Relaxed structures: Pt3Sn(111) on ZnTiO3(0001) (ilmenite structure)

The metal film is strained to fit the substrate, and the learned potential PET-MAD placed it. DFT then relaxed the substrate's upper half and the film's two nearest planes, with the rest of the film rigid.

The interface (48 O, 36 Pt, 12 Sn, 16 Ti and 16 Zn atoms), relaxed in r2SCAN+rVV10:
128
Lattice="10.1192 0 0 -5.0596 8.7635 0 0 0 27.6608" pbc="T T F"
Zn 0.001 0.003 5.5
Zn 5.06 0.003 5.5
Zn -2.529 4.385 5.5
Zn 2.53 4.385 5.5
O 0.886 1.63 5.747
O 5.946 1.63 5.747
O -1.561 2.807 5.749
O 3.498 2.807 5.749
O 0.681 4.337 5.747
O 5.741 4.337 5.747
O -1.644 6.012 5.747
O 3.416 6.012 5.747
O -4.091 7.189 5.749
O 0.969 7.189 5.749
O -1.849 8.719 5.747
O 3.211 8.719 5.747
Ti 2.531 1.464 6.578
Ti 7.59 1.464 6.578
Ti 0.001 5.846 6.578
Ti 5.06 5.846 6.578
Ti 0 2.924 7.065
Ti 5.059 2.924 7.065
Ti -2.53 7.306 7.065
Ti 2.529 7.306 7.065
O 1.817 0.059 7.935
O 6.876 0.059 7.935
O 4.108 1.545 7.933
O 9.168 1.545 7.933
O 1.673 2.784 7.934
O 6.732 2.784 7.934
O -0.713 4.441 7.935
O 4.347 4.441 7.935
O 1.578 5.926 7.933
O 6.638 5.926 7.933
O -0.857 7.166 7.934
O 4.202 7.166 7.934
Zn 0 0 8.788
Zn 5.06 0 8.788
Zn -2.53 4.382 8.788
Zn 2.53 4.382 8.788
Zn 2.535 1.456 9.533
Zn 7.609 1.462 9.504
Zn -0.003 5.846 9.503
Zn 5.063 5.825 9.504
O 0.687 1.403 10.362
O 5.788 1.409 10.359
O -1.661 3.051 10.401
O 3.42 3.082 10.358
O 0.95 4.294 10.372
O 6.033 4.297 10.391
O -1.806 5.772 10.393
O 3.246 5.771 10.358
O -4.182 7.422 10.369
O 0.867 7.44 10.359
O -1.551 8.641 10.358
O 3.506 8.677 10.362
Ti 2.541 7.298 11.24
Ti 0.038 2.93 11.267
Ti 5.071 2.89 11.257
Ti -2.537 7.308 11.265
Ti 0.018 0.003 11.681
Ti -2.517 4.372 11.683
Ti 2.558 4.366 11.687
Ti 0 8.75 11.679
O 4.351 1.491 12.477
O 1.612 2.995 12.477
O 1.874 5.876 12.528
O 4.112 7.419 12.513
O -3.384 8.636 12.476
O 1.65 8.591 12.512
O 6.612 3.052 12.568
O -0.881 4.173 12.586
O 4.188 4.251 12.632
O -3.158 5.889 12.589
O -0.91 7.395 12.63
O -0.692 1.468 12.665
Zn 7.489 1.458 13.111
Zn 0.062 5.74 13.103
Zn 5.131 5.924 13.106
Zn 2.552 1.452 13.302
Sn -0.59 1.44 15.067
Sn 4.164 4.205 15.118
Sn -0.885 7.462 15.116
Pt 6.653 3.022 15.243
Pt -0.819 4.176 15.226
Pt -3.159 5.905 15.225
Pt 1.677 0.029 15.344
Pt 7.055 0.137 15.278
Pt 4.276 1.369 15.33
Pt 1.486 5.962 15.251
Pt 4.262 7.013 15.277
Pt 1.807 2.933 15.351
Sn -2.473 4.372 17.441
Sn 2.585 1.443 17.501
Pt 7.635 1.548 17.483
Pt 0.06 2.886 17.509
Pt 5.078 2.903 17.514
Pt 2.605 4.51 17.464
Pt -0.024 5.777 17.468
Pt 5.206 5.785 17.474
Pt -2.465 7.309 17.512
Sn 2.58 7.289 17.477
Pt 0.154 8.662 17.467
Pt 4.979 8.715 17.464
Pt 0.898 1.448 19.712
Sn 5.957 1.448 19.712
Pt -1.632 2.908 19.712
Pt 3.427 2.908 19.712
Sn 0.898 4.369 19.712
Pt 5.957 4.369 19.712
Pt -1.632 5.83 19.712
Pt 3.427 5.83 19.712
Sn -4.162 7.29 19.712
Pt 0.898 7.29 19.712
Pt -1.632 8.751 19.712
Pt 3.427 8.751 19.712
Sn -0.789 1.448 22.027
Pt 4.271 1.448 22.027
Pt 1.741 2.908 22.027
Pt 6.8 2.908 22.027
Pt -0.789 4.369 22.027
Sn 4.271 4.369 22.027
Pt -3.319 5.83 22.027
Pt 1.741 5.83 22.027
Sn -0.789 7.29 22.027
Pt 4.271 7.29 22.027
Pt -3.319 8.751 22.027
Pt 1.741 8.751 22.027

The strained film alone (36 Pt and 12 Sn atoms), relaxed in r2SCAN+rVV10:
48
Lattice="10.1192 0 0 -5.0596 8.7635 0 0 0 27.6608" pbc="T T F"
Sn -0.761 1.446 15.117
Sn 4.258 4.351 15.117
Sn -0.798 7.317 15.118
Pt 1.659 0.062 15.287
Pt 6.944 0.051 15.294
Pt 4.252 1.338 15.288
Pt 1.85 2.945 15.288
Pt 6.697 2.999 15.296
Pt -0.814 4.233 15.296
Pt -3.188 5.875 15.297
Pt 1.616 5.921 15.293
Pt 4.252 7.14 15.295
Sn 2.586 7.291 17.449
Sn 2.588 1.447 17.451
Pt 7.657 1.514 17.491
Pt 0.111 2.877 17.495
Pt 5.058 2.879 17.494
Sn -2.475 4.369 17.457
Pt 2.602 4.436 17.477
Pt -0.008 5.808 17.491
Pt 5.167 5.788 17.491
Pt -2.473 7.355 17.494
Pt 0.104 8.705 17.478
Pt 5.053 8.735 17.479
Pt 0.898 1.448 19.712
Sn 5.957 1.448 19.712
Pt -1.632 2.908 19.712
Pt 3.427 2.908 19.712
Sn 0.898 4.369 19.712
Pt 5.957 4.369 19.712
Pt -1.632 5.83 19.712
Pt 3.427 5.83 19.712
Sn -4.162 7.29 19.712
Pt 0.898 7.29 19.712
Pt -1.632 8.751 19.712
Pt 3.427 8.751 19.712
Sn -0.789 1.448 22.027
Pt 4.271 1.448 22.027
Pt 1.741 2.908 22.027
Pt 6.8 2.908 22.027
Pt -0.789 4.369 22.027
Sn 4.271 4.369 22.027
Pt -3.319 5.83 22.027
Pt 1.741 5.83 22.027
Sn -0.789 7.29 22.027
Pt 4.271 7.29 22.027
Pt -3.319 8.751 22.027
Pt 1.741 8.751 22.027

The substrate's slab alone (48 O, 16 Ti and 16 Zn atoms), relaxed in r2SCAN+rVV10:
80
Lattice="10.1192 0 0 -5.0596 8.7635 0 0 0 27.6608" pbc="T T F"
Zn 0.001 0.003 5.5
Zn 5.06 0.003 5.5
Zn -2.529 4.385 5.5
Zn 2.53 4.385 5.5
O 0.886 1.63 5.747
O 5.946 1.63 5.747
O -1.561 2.807 5.749
O 3.498 2.807 5.749
O 0.681 4.337 5.747
O 5.741 4.337 5.747
O -1.644 6.012 5.747
O 3.416 6.012 5.747
O -4.091 7.189 5.749
O 0.969 7.189 5.749
O -1.849 8.719 5.747
O 3.211 8.719 5.747
Ti 2.531 1.464 6.578
Ti 7.59 1.464 6.578
Ti 0.001 5.846 6.578
Ti 5.06 5.846 6.578
Ti 0 2.924 7.065
Ti 5.059 2.924 7.065
Ti -2.53 7.306 7.065
Ti 2.529 7.306 7.065
O 1.817 0.059 7.935
O 6.876 0.059 7.935
O 4.108 1.545 7.933
O 9.168 1.545 7.933
O 1.673 2.784 7.934
O 6.732 2.784 7.934
O -0.713 4.441 7.935
O 4.347 4.441 7.935
O 1.578 5.926 7.933
O 6.638 5.926 7.933
O -0.857 7.166 7.934
O 4.202 7.166 7.934
Zn 0 0 8.788
Zn 5.06 0 8.788
Zn -2.53 4.382 8.788
Zn 2.53 4.382 8.788
Zn 2.529 1.461 9.489
Zn 7.589 1.461 9.489
Zn -0.001 5.842 9.489
Zn 5.059 5.842 9.489
O 0.716 1.402 10.367
O 5.776 1.402 10.367
O -1.675 3.06 10.366
O 3.385 3.06 10.366
O 0.956 4.301 10.366
O 6.015 4.301 10.366
O -1.814 5.784 10.367
O 3.246 5.784 10.367
O -4.204 7.441 10.366
O 0.855 7.441 10.366
O -1.574 8.683 10.366
O 3.485 8.683 10.366
Ti -0.001 2.921 11.237
Ti 5.058 2.921 11.237
Ti -2.531 7.303 11.237
Ti 2.529 7.303 11.237
Ti 5.058 -0.001 11.718
Ti 10.118 -0.001 11.718
Ti 2.528 4.381 11.718
Ti 7.588 4.381 11.718
O -0.682 1.508 12.544
O 4.377 1.508 12.544
O 1.562 3.037 12.544
O 6.622 3.037 12.544
O -0.884 4.216 12.544
O 4.175 4.216 12.544
O -3.212 5.89 12.544
O 1.847 5.89 12.544
O -0.968 7.419 12.544
O 4.092 7.419 12.544
O -3.414 8.598 12.544
O 1.645 8.598 12.544
Zn 2.528 1.46 12.782
Zn 7.588 1.46 12.782
Zn -0.002 5.841 12.782
Zn 5.058 5.841 12.782

The strained film alone (36 Pt and 12 Sn atoms), relaxed in r2SCAN+rVV10:
48
Lattice="10.1192 0 0 -5.0596 8.7635 0 0 0 27.6608" pbc="T T F"
Sn 0.237 2.156 15.027
Sn 5.297 5.077 15.027
Sn 0.237 7.998 15.027
Pt 2.783 0.711 15.203
Pt 7.831 0.673 15.203
Pt 5.274 2.163 15.204
Pt 2.772 3.594 15.203
Pt 7.842 3.632 15.203
Pt 0.214 5.084 15.204
Pt -2.288 6.515 15.203
Pt 2.783 6.554 15.203
Pt 5.274 8.005 15.204
Pt 1.078 0.707 17.395
Pt 6.132 0.688 17.396
Sn 3.61 2.156 17.366
Pt 8.681 2.153 17.395
Pt 1.073 3.609 17.396
Pt 6.137 3.628 17.395
Sn -1.45 5.077 17.366
Pt 3.621 5.075 17.395
Pt 1.078 6.549 17.395
Pt 6.132 6.53 17.396
Pt -1.438 7.996 17.395
Sn 3.61 7.998 17.366
Pt 4.455 0.696 19.62
Pt 9.514 0.696 19.62
Pt 1.925 2.157 19.62
Sn 6.985 2.157 19.62
Pt -0.605 3.617 19.62
Pt 4.455 3.617 19.62
Sn 1.925 5.078 19.62
Pt 6.985 5.078 19.62
Pt -0.605 6.538 19.62
Pt 4.455 6.538 19.62
Sn -3.135 7.999 19.62
Pt 1.925 7.999 19.62
Pt 2.768 0.696 21.935
Pt 7.828 0.696 21.934
Sn 0.238 2.157 21.935
Pt 5.298 2.157 21.935
Pt 2.768 3.617 21.934
Pt 7.828 3.617 21.935
Pt 0.238 5.078 21.935
Sn 5.298 5.078 21.935
Pt -2.291 6.538 21.934
Pt 2.768 6.538 21.935
Sn 0.238 7.999 21.935
Pt 5.298 7.999 21.935
